Relaxed structures from a DFT study of interstitial Li at the threading edge (a-type) dislocation in GaN (P63mc)

They can include metastable forms and reference structures, such as a clean host or a free molecule. Learned potentials proposed many of the starting structures, and made any amorphous part.

The defect in the dipole's cell (Ga340LiN340, charge +1), relaxed in r2SCAN:
681
Lattice="27.1054 0 -0.0001 1.511 27.6512 -0.0001 0 0 10.3674" pbc="T T T"
Ga 16.187 1.613 -0.001
Ga 19.521 1.551 -0.001
Ga 22.862 1.604 -0.001
Ga 26.252 1.762 -0.001
Ga 17.974 9.803 0
Ga 21.074 9.769 0.001
Ga 24.165 9.847 0.001
Ga 14.908 9.936 -0.001
Ga 27.197 10.039 -0.001
Ga 19.519 12.541 0.003
Ga 22.579 12.563 0.003
Ga 16.487 12.677 0.002
Ga 25.596 12.751 0.001
Ga 21.038 15.268 0.002
Ga 18.027 15.394 0.007
Ga 24.043 15.441 0.007
Ga 15.063 15.653 0
Ga 26.995 15.758 -0.001
Ga 12.07 15.859 0
Ga 2.904 15.97 0
Ga 9.043 16.012 0
Ga 19.581 18.064 0.026
Ga 22.477 18.09 0.025
Ga 13.664 18.605 0.003
Ga 1.305 18.685 0.003
Ga 10.606 18.748 0.002
Ga 4.393 18.797 0.001
Ga 7.506 18.817 0.001
Ga 18.472 21.121 0.004
Ga 23.585 21.155 0.005
Ga 15.403 21.321 0.015
Ga 26.668 21.37 0.015
Ga 2.72 21.505 0.003
Ga 12.271 21.463 0.003
Ga 5.909 21.567 0.001
Ga 9.099 21.551 0.001
Ga 21.035 23.718 0.027
Ga 17.487 23.918 0.011
Ga 24.588 23.942 0.011
Ga 14.108 24.104 0.003
Ga 27.985 24.131 0.004
Ga 10.791 24.245 0
Ga 4.214 24.262 0
Ga 7.506 24.299 0
Ga 19.337 26.492 0.003
Ga 22.728 26.495 0.003
Ga 15.927 26.673 0.003
Ga 26.155 26.679 0.003
Ga 2.456 26.861 0.001
Ga 12.541 26.855 0.001
Ga 5.839 27.009 -0.001
Li 21.022 20.785 0.095
N 2.092 7.361 1.95
N 5.212 7.798 1.948
N 6.78 7.809 1.949
N 17.977 9.813 1.945
N 21.077 9.778 1.944
N 24.169 9.857 1.943
N 14.906 9.952 1.946
N 11.878 10.144 1.943
N 27.21 10.053 1.941
N 3.035 10.376 1.921
N 8.943 10.419 1.921
N 5.988 10.651 1.897
N 19.525 12.558 1.938
N 22.573 12.58 1.937
N 16.501 12.701 1.942
N 25.583 12.773 1.939
N 13.508 12.914 1.943
N 1.436 13.067 1.935
N 10.533 13.135 1.936
N 4.438 13.294 1.927
N 7.527 13.314 1.927
N 21.036 15.288 1.921
N 18.042 15.424 1.94
N 24.026 15.469 1.939
N 15.079 15.683 1.944
N 26.977 15.782 1.941
N 12.084 15.88 1.942
N 2.888 15.991 1.938
N 9.056 16.032 1.939
N 5.971 16.07 1.938
N 19.571 18.095 1.935
N 22.487 18.116 1.933
N 16.681 18.438 1.94
N 25.374 18.498 1.938
N 13.672 18.624 1.946
N 1.296 18.699 1.944
N 4.389 18.805 1.945
N 7.51 18.825 1.945
N 10.615 18.761 1.945
N 18.533 21.149 1.948
N 23.52 21.174 1.949
N 19.521 1.525 1.964
N 16.193 1.584 1.965
N 22.857 1.571 1.965
N 12.817 1.748 1.964
N 26.252 1.73 1.963
N 2.562 1.918 1.966
N 9.42 1.932 1.966
N 5.995 2.096 1.972
N 17.882 4.275 1.958
N 21.163 4.261 1.958
N 24.471 4.334 1.959
N 14.588 4.369 1.96
N 0.73 4.497 1.961
N 11.243 4.537 1.962
N 4.168 4.712 1.97
N 7.818 4.731 1.97
N 19.524 7.007 1.952
N 22.732 7.029 1.952
N 16.324 7.072 1.953
N 25.953 7.143 1.952
N 13.122 7.211 1.954
N 9.893 7.414 1.951
N 15.446 21.31 1.966
N 26.624 21.354 1.965
N 2.705 21.495 1.955
N 9.105 21.547 1.953
N 12.288 21.458 1.955
N 5.906 21.561 1.953
N 21.032 23.62 1.988
N 17.491 23.889 1.972
N 24.581 23.906 1.972
N 14.117 24.075 1.963
N 27.976 24.095 1.963
N 4.209 24.237 1.96
N 10.798 24.223 1.961
N 7.507 24.281 1.96
N 19.349 26.451 1.973
N 22.716 26.452 1.973
N 15.934 26.639 1.967
N 26.148 26.64 1.967
N 2.45 26.825 1.964
N 12.547 26.824 1.964
N 5.834 26.98 1.965
N 9.177 26.98 1.966
Ga 19.889 19.928 2.464
Ga 22.168 19.947 2.464
Ga 17.85 0.672 2.592
Ga 21.193 0.671 2.592
Ga 14.468 0.832 2.593
Ga 24.59 0.83 2.593
Ga 0.893 1.012 2.594
Ga 11.08 1.014 2.593
Ga 4.31 1.183 2.59
Ga 7.679 1.184 2.59
Ga 16.217 3.437 2.591
Ga 19.52 3.378 2.591
Ga 22.83 3.422 2.591
Ga 12.88 3.591 2.591
Ga 26.186 3.569 2.591
Ga 2.484 3.759 2.595
Ga 9.498 3.776 2.595
Ga 5.996 3.975 2.595
Ga 17.908 6.12 2.591
Ga 21.134 6.104 2.591
Ga 14.686 6.215 2.59
Ga 24.373 6.175 2.59
Ga 0.529 6.334 2.589
Ga 11.449 6.379 2.589
Ga 3.819 6.535 2.59
Ga 8.175 6.557 2.591
Ga 19.519 8.844 2.593
Ga 16.401 8.912 2.594
Ga 22.65 8.865 2.593
Ga 25.758 8.978 2.594
Ga 13.322 9.054 2.594
Ga 1.702 9.186 2.594
Ga 10.29 9.246 2.594
Ga 4.611 9.554 2.586
Ga 7.378 9.571 2.586
Ga 17.977 11.643 2.594
Ga 21.057 11.603 2.593
Ga 24.133 11.685 2.593
Ga 14.941 11.793 2.593
Ga 27.155 11.892 2.591
Ga 11.943 11.994 2.59
Ga 3.009 12.196 2.589
Ga 8.972 12.239 2.589
Ga 5.988 12.406 2.589
Ga 19.509 14.37 2.591
Ga 22.577 14.391 2.591
Ga 16.489 14.53 2.593
Ga 25.591 14.6 2.592
Ga 13.517 14.76 2.591
Ga 1.444 14.895 2.59
Ga 10.525 14.965 2.59
Ga 4.45 15.096 2.592
Ga 7.507 15.117 2.591
Ga 21.037 17.074 2.58
Ga 18.038 17.24 2.591
Ga 24.031 17.285 2.59
Ga 15.113 17.527 2.59
Ga 26.953 17.617 2.59
Ga 12.101 17.715 2.592
Ga 2.873 17.811 2.592
Ga 5.956 17.889 2.592
Ga 9.047 17.854 2.592
Ga 16.928 20.258 2.607
Ga 25.135 20.311 2.606
Ga 1.157 20.521 2.596
Ga 13.817 20.454 2.595
Ga 4.326 20.631 2.592
Ga 10.672 20.59 2.592
Ga 7.503 20.653 2.591
Ga 19.126 22.915 2.591
Ga 22.939 22.936 2.592
Ga 15.733 23.131 2.59
Ga 26.347 23.171 2.591
Ga 2.581 23.323 2.59
Ga 12.414 23.289 2.59
Ga 5.871 23.394 2.59
Ga 9.138 23.381 2.59
Ga 21.032 25.542 2.595
Ga 17.588 25.725 2.596
Ga 24.484 25.739 2.597
Ga 14.193 25.909 2.594
Ga 27.899 25.926 2.594
Ga 4.175 26.076 2.591
Ga 7.506 26.123 2.59
Ga 10.829 26.064 2.591
N 17.913 6.123 4.544
N 21.128 6.11 4.544
N 14.711 6.215 4.543
N 24.348 6.18 4.542
N 0.447 6.325 4.538
N 11.534 6.365 4.539
N 3.561 6.494 4.518
N 8.438 6.513 4.519
N 19.516 8.84 4.537
N 16.403 8.903 4.537
N 22.643 8.861 4.536
N 13.341 9.04 4.535
N 25.741 8.968 4.534
N 1.662 9.168 4.529
N 10.333 9.223 4.53
N 4.539 9.54 4.498
N 7.453 9.556 4.498
N 17.968 11.629 4.533
N 21.056 11.593 4.532
N 24.14 11.672 4.531
N 14.937 11.78 4.535
N 27.158 11.88 4.531
N 11.941 11.976 4.534
N 3.004 12.192 4.52
N 8.978 12.233 4.521
N 5.989 12.371 4.508
N 19.5 14.347 4.524
N 22.587 14.369 4.523
N 16.489 14.524 4.532
N 25.593 14.597 4.53
N 13.514 14.745 4.536
N 1.446 14.889 4.53
N 10.52 14.956 4.531
N 4.454 15.081 4.525
N 7.5 15.102 4.526
N 21.039 17.01 4.5
N 18.076 17.246 4.524
N 23.996 17.292 4.524
N 15.14 17.518 4.539
N 26.927 17.613 4.536
N 12.112 17.707 4.539
N 2.862 17.805 4.536
N 9.046 17.846 4.536
N 5.951 17.884 4.535
N 20.241 19.864 4.501
N 21.818 19.877 4.501
N 28.199 20.522 4.55
N 4.304 20.635 4.545
N 10.691 20.59 4.546
N 7.502 20.655 4.544
N 17.846 0.69 4.559
N 21.196 0.691 4.559
N 14.471 0.85 4.557
N 24.586 0.853 4.556
N 0.889 1.037 4.557
N 11.084 1.035 4.557
N 4.314 1.214 4.561
N 7.675 1.213 4.561
N 19.519 3.391 4.552
N 22.828 3.439 4.551
N 16.218 3.45 4.552
N 12.89 3.604 4.552
N 26.177 3.587 4.551
N 2.47 3.772 4.558
N 9.513 3.785 4.559
N 5.996 4.034 4.571
N 17.113 20.252 4.562
N 24.954 20.307 4.56
N 13.883 20.451 4.551
N 19.2 22.934 4.564
N 22.868 22.956 4.564
N 15.77 23.137 4.557
N 26.311 23.181 4.557
N 2.565 23.337 4.553
N 12.429 23.299 4.553
N 5.866 23.406 4.55
N 9.141 23.392 4.551
N 21.032 25.568 4.572
N 17.6 25.736 4.564
N 24.472 25.754 4.564
N 14.201 25.926 4.558
N 27.89 25.948 4.557
N 4.175 26.1 4.556
N 7.505 26.142 4.555
N 10.829 26.085 4.556
Ga 4.885 7.716 5.083
Ga 7.111 7.732 5.084
Ga 19.646 18.099 5.145
Ga 22.416 18.119 5.147
Ga 16.188 1.612 5.182
Ga 19.521 1.55 5.182
Ga 22.861 1.602 5.183
Ga 12.817 1.773 5.183
Ga 26.25 1.759 5.183
Ga 2.558 1.944 5.182
Ga 9.424 1.954 5.182
Ga 5.995 2.131 5.179
Ga 17.882 4.29 5.18
Ga 21.162 4.278 5.18
Ga 14.592 4.385 5.178
Ga 24.465 4.353 5.179
Ga 0.711 4.512 5.176
Ga 11.263 4.548 5.176
Ga 4.122 4.741 5.182
Ga 7.866 4.758 5.183
Ga 19.522 7.01 5.181
Ga 22.719 7.033 5.18
Ga 16.334 7.072 5.18
Ga 25.91 7.145 5.177
Ga 13.167 7.208 5.177
Ga 1.946 7.353 5.177
Ga 10.043 7.402 5.177
Ga 17.973 9.802 5.184
Ga 21.074 9.768 5.184
Ga 24.166 9.847 5.184
Ga 14.909 9.94 5.183
Ga 27.195 10.043 5.182
Ga 11.895 10.129 5.182
Ga 3.013 10.375 5.176
Ga 8.968 10.415 5.176
Ga 5.99 10.575 5.164
Ga 19.518 12.537 5.185
Ga 22.58 12.559 5.185
Ga 16.493 12.687 5.183
Ga 25.59 12.76 5.182
Ga 13.498 12.893 5.182
Ga 1.446 13.056 5.181
Ga 10.525 13.122 5.181
Ga 4.453 13.265 5.18
Ga 7.514 13.285 5.18
Ga 21.038 15.248 5.187
Ga 18.049 15.413 5.179
Ga 24.021 15.46 5.178
Ga 15.073 15.661 5.184
Ga 26.985 15.766 5.183
Ga 12.075 15.861 5.184
Ga 2.899 15.972 5.184
Ga 9.045 16.013 5.184
Ga 5.97 16.055 5.183
Ga 16.72 18.413 5.19
Ga 25.339 18.477 5.191
Ga 13.689 18.605 5.187
Ga 1.282 18.684 5.187
Ga 10.616 18.748 5.186
Ga 4.384 18.797 5.185
Ga 7.506 18.817 5.185
Ga 18.843 21.108 5.166
Ga 23.217 21.133 5.165
Ga 15.544 21.299 5.169
Ga 26.531 21.347 5.17
Ga 2.674 21.498 5.182
Ga 9.11 21.549 5.183
Ga 12.318 21.456 5.182
Ga 5.898 21.565 5.183
Ga 21.032 23.695 5.192
Ga 17.513 23.896 5.191
Ga 24.56 23.917 5.191
Ga 14.127 24.088 5.185
Ga 27.966 24.113 5.186
Ga 10.799 24.238 5.183
Ga 4.207 24.255 5.183
Ga 7.506 24.295 5.183
Ga 19.342 26.49 5.185
Ga 22.723 26.493 5.185
Ga 15.933 26.665 5.187
Ga 26.148 26.671 5.187
Ga 12.546 26.849 5.184
Ga 2.451 26.854 5.184
Ga 5.838 27.005 5.182
Ga 9.173 27.003 5.182
N 19.521 1.524 7.148
N 16.194 1.583 7.149
N 22.856 1.57 7.148
N 12.819 1.746 7.147
N 26.25 1.728 7.147
N 2.562 1.918 7.149
N 9.421 1.932 7.149
N 17.882 4.274 7.142
N 21.163 4.26 7.142
N 24.471 4.333 7.143
N 14.588 4.369 7.143
N 0.729 4.497 7.145
N 11.244 4.536 7.146
N 19.524 7.006 7.136
N 22.732 7.028 7.136
N 16.324 7.071 7.136
N 25.953 7.143 7.136
N 13.122 7.211 7.137
N 2.091 7.362 7.133
N 9.893 7.414 7.134
N 5.211 7.798 7.131
N 6.78 7.809 7.132
N 17.977 9.812 7.129
N 21.077 9.776 7.128
N 24.169 9.856 7.127
N 14.907 9.952 7.129
N 11.879 10.145 7.127
N 27.209 10.054 7.124
N 3.034 10.377 7.105
N 8.943 10.419 7.105
N 5.988 10.652 7.08
N 19.525 12.554 7.121
N 22.573 12.576 7.12
N 16.503 12.702 7.124
N 25.579 12.775 7.121
N 13.509 12.916 7.127
N 1.434 13.069 7.119
N 10.533 13.136 7.12
N 4.437 13.295 7.11
N 7.526 13.315 7.111
N 21.036 15.278 7.111
N 18.05 15.421 7.112
N 24.016 15.469 7.111
N 15.085 15.685 7.128
N 26.97 15.785 7.124
N 12.087 15.881 7.126
N 2.885 15.992 7.121
N 9.057 16.033 7.122
N 5.97 16.07 7.121
N 19.605 18.087 7.073
N 22.449 18.114 7.075
N 16.702 18.437 7.132
N 25.352 18.498 7.132
N 13.681 18.625 7.129
N 1.287 18.7 7.127
N 4.386 18.805 7.128
N 7.51 18.825 7.128
N 10.619 18.761 7.129
N 18.665 21.131 7.102
N 23.397 21.157 7.1
N 15.459 21.321 7.116
N 26.614 21.366 7.115
N 2.7 21.496 7.131
N 9.106 21.547 7.134
N 12.294 21.46 7.132
N 5.905 21.561 7.134
N 14.12 24.073 7.146
N 27.973 24.094 7.145
N 4.208 24.236 7.143
N 10.799 24.223 7.143
N 7.507 24.281 7.143
N 2.45 26.824 7.147
N 12.548 26.823 7.147
N 5.834 26.979 7.149
N 9.177 26.979 7.149
N 5.995 2.096 7.156
N 4.168 4.712 7.153
N 7.818 4.731 7.154
N 21.032 23.619 7.18
N 17.507 23.867 7.159
N 24.566 23.885 7.158
N 19.35 26.45 7.157
N 22.715 26.45 7.157
N 15.938 26.633 7.151
N 26.144 26.634 7.15
Ga 17.849 0.67 7.775
Ga 21.194 0.67 7.775
Ga 14.47 0.828 7.776
Ga 24.588 0.827 7.776
Ga 0.893 1.011 7.777
Ga 11.081 1.013 7.776
Ga 4.31 1.183 7.774
Ga 7.679 1.184 7.773
Ga 16.217 3.436 7.774
Ga 19.52 3.377 7.774
Ga 22.83 3.421 7.774
Ga 12.881 3.59 7.774
Ga 26.186 3.568 7.774
Ga 2.484 3.758 7.779
Ga 9.498 3.776 7.778
Ga 5.996 3.975 7.779
Ga 17.908 6.119 7.775
Ga 21.134 6.104 7.774
Ga 14.686 6.215 7.774
Ga 24.373 6.175 7.774
Ga 0.529 6.333 7.772
Ga 11.449 6.378 7.772
Ga 3.819 6.535 7.773
Ga 8.175 6.557 7.774
Ga 19.519 8.843 7.777
Ga 16.4 8.912 7.777
Ga 22.65 8.864 7.777
Ga 25.758 8.978 7.778
Ga 13.322 9.054 7.777
Ga 1.701 9.186 7.777
Ga 10.291 9.246 7.777
Ga 4.611 9.554 7.77
Ga 7.378 9.571 7.769
Ga 17.976 11.64 7.778
Ga 21.057 11.599 7.778
Ga 24.134 11.683 7.778
Ga 14.942 11.793 7.776
Ga 27.154 11.893 7.774
Ga 11.944 11.995 7.774
Ga 3.008 12.197 7.773
Ga 8.972 12.239 7.773
Ga 5.988 12.406 7.772
Ga 19.507 14.359 7.781
Ga 22.578 14.38 7.78
Ga 16.491 14.528 7.776
Ga 25.588 14.599 7.775
Ga 13.519 14.761 7.775
Ga 1.441 14.897 7.774
Ga 10.526 14.966 7.774
Ga 4.448 15.097 7.775
Ga 7.507 15.118 7.775
Ga 21.035 17.044 7.785
Ga 18.038 17.213 7.782
Ga 24.029 17.259 7.782
Ga 15.114 17.526 7.78
Ga 26.95 17.616 7.78
Ga 12.105 17.716 7.775
Ga 2.87 17.812 7.776
Ga 5.955 17.889 7.775
Ga 9.048 17.854 7.775
Ga 16.89 20.271 7.77
Ga 25.172 20.327 7.769
Ga 1.157 20.525 7.77
Ga 13.817 20.458 7.769
Ga 4.325 20.632 7.772
Ga 10.673 20.591 7.771
Ga 7.503 20.653 7.772
Ga 19.152 22.916 7.799
Ga 22.916 22.938 7.798
Ga 15.734 23.137 7.777
Ga 26.347 23.176 7.777
Ga 2.581 23.324 7.773
Ga 12.414 23.29 7.773
Ga 5.871 23.393 7.773
Ga 9.138 23.381 7.773
Ga 21.032 25.542 7.771
Ga 17.593 25.716 7.774
Ga 24.48 25.731 7.774
Ga 14.193 25.908 7.775
Ga 27.899 25.926 7.775
Ga 4.176 26.076 7.774
Ga 7.506 26.123 7.773
Ga 10.829 26.064 7.774
Ga 19.591 19.744 7.911
Ga 22.47 19.771 7.911
N 17.847 0.69 9.743
N 21.196 0.691 9.743
N 14.469 0.855 9.739
N 24.588 0.859 9.739
N 0.891 1.042 9.74
N 11.081 1.039 9.74
N 4.315 1.217 9.744
N 7.674 1.216 9.744
N 19.519 3.39 9.736
N 22.827 3.44 9.735
N 16.219 3.451 9.735
N 12.889 3.606 9.735
N 26.177 3.589 9.735
N 2.471 3.774 9.742
N 9.512 3.787 9.742
N 17.913 6.123 9.728
N 21.127 6.11 9.727
N 14.711 6.214 9.726
N 24.347 6.181 9.726
N 0.447 6.326 9.722
N 11.534 6.365 9.723
N 3.561 6.494 9.702
N 8.438 6.514 9.703
N 19.516 8.84 9.721
N 16.404 8.903 9.721
N 22.642 8.861 9.72
N 13.34 9.037 9.719
N 25.74 8.968 9.717
N 1.663 9.165 9.712
N 10.332 9.222 9.714
N 4.54 9.538 9.681
N 7.453 9.555 9.682
N 17.969 11.63 9.717
N 21.056 11.594 9.716
N 24.139 11.673 9.715
N 14.932 11.773 9.717
N 27.163 11.873 9.714
N 11.939 11.973 9.717
N 3.006 12.19 9.704
N 8.978 12.232 9.704
N 5.99 12.369 9.692
N 19.5 14.354 9.71
N 22.587 14.376 9.71
N 16.474 14.506 9.713
N 25.607 14.579 9.711
N 13.505 14.738 9.718
N 1.455 14.882 9.712
N 10.516 14.953 9.714
N 4.458 15.078 9.708
N 7.499 15.1 9.709
N 21.037 17.056 9.695
N 18.027 17.201 9.704
N 24.043 17.248 9.704
N 15.105 17.505 9.721
N 26.961 17.6 9.718
N 12.095 17.702 9.721
N 2.878 17.8 9.718
N 9.041 17.843 9.718
N 5.955 17.881 9.717
N 19.634 19.814 9.713
N 22.428 19.842 9.713
N 16.847 20.265 9.714
N 25.217 20.324 9.713
N 1.178 20.524 9.724
N 13.796 20.453 9.725
N 4.33 20.634 9.725
N 10.663 20.59 9.726
N 7.501 20.655 9.726
N 15.738 23.148 9.746
N 26.344 23.193 9.745
N 2.579 23.344 9.737
N 12.415 23.305 9.737
N 5.869 23.409 9.734
N 9.137 23.394 9.734
N 17.593 25.746 9.742
N 24.48 25.766 9.741
N 14.194 25.937 9.739
N 27.898 25.96 9.739
N 4.178 26.105 9.739
N 7.505 26.146 9.738
N 10.826 26.09 9.739
N 5.996 4.035 9.755
N 19.157 22.907 9.768
N 22.913 22.936 9.766
N 21.032 25.567 9.751
Ga 4.885 7.715 10.266
Ga 7.111 7.731 10.268
Ga 5.99 10.574 10.348
Ga 12.816 1.775 10.366
Ga 2.559 1.947 10.366
Ga 9.423 1.957 10.366
Ga 5.996 2.133 10.363
Ga 17.882 4.29 10.364
Ga 21.162 4.278 10.364
Ga 14.593 4.385 10.362
Ga 24.465 4.354 10.362
Ga 0.711 4.513 10.36
Ga 11.262 4.548 10.359
Ga 4.123 4.741 10.366
Ga 7.866 4.759 10.366
Ga 19.522 7.01 10.364
Ga 22.719 7.033 10.364
Ga 16.334 7.072 10.363
Ga 25.91 7.144 10.361
Ga 13.166 7.207 10.361
Ga 1.946 7.352 10.361
Ga 10.042 7.402 10.361
Ga 11.894 10.127 10.365
Ga 3.014 10.373 10.36
Ga 8.968 10.415 10.36
Ga 13.496 12.889 10.366
Ga 1.448 13.052 10.364
Ga 10.524 13.12 10.365
Ga 4.454 13.263 10.363
Ga 7.514 13.284 10.363
Ga 5.972 16.053 10.366
Ga 16.678 18.408 10.365
Ga 25.378 18.473 10.364
Ga 9.171 27.007 10.366
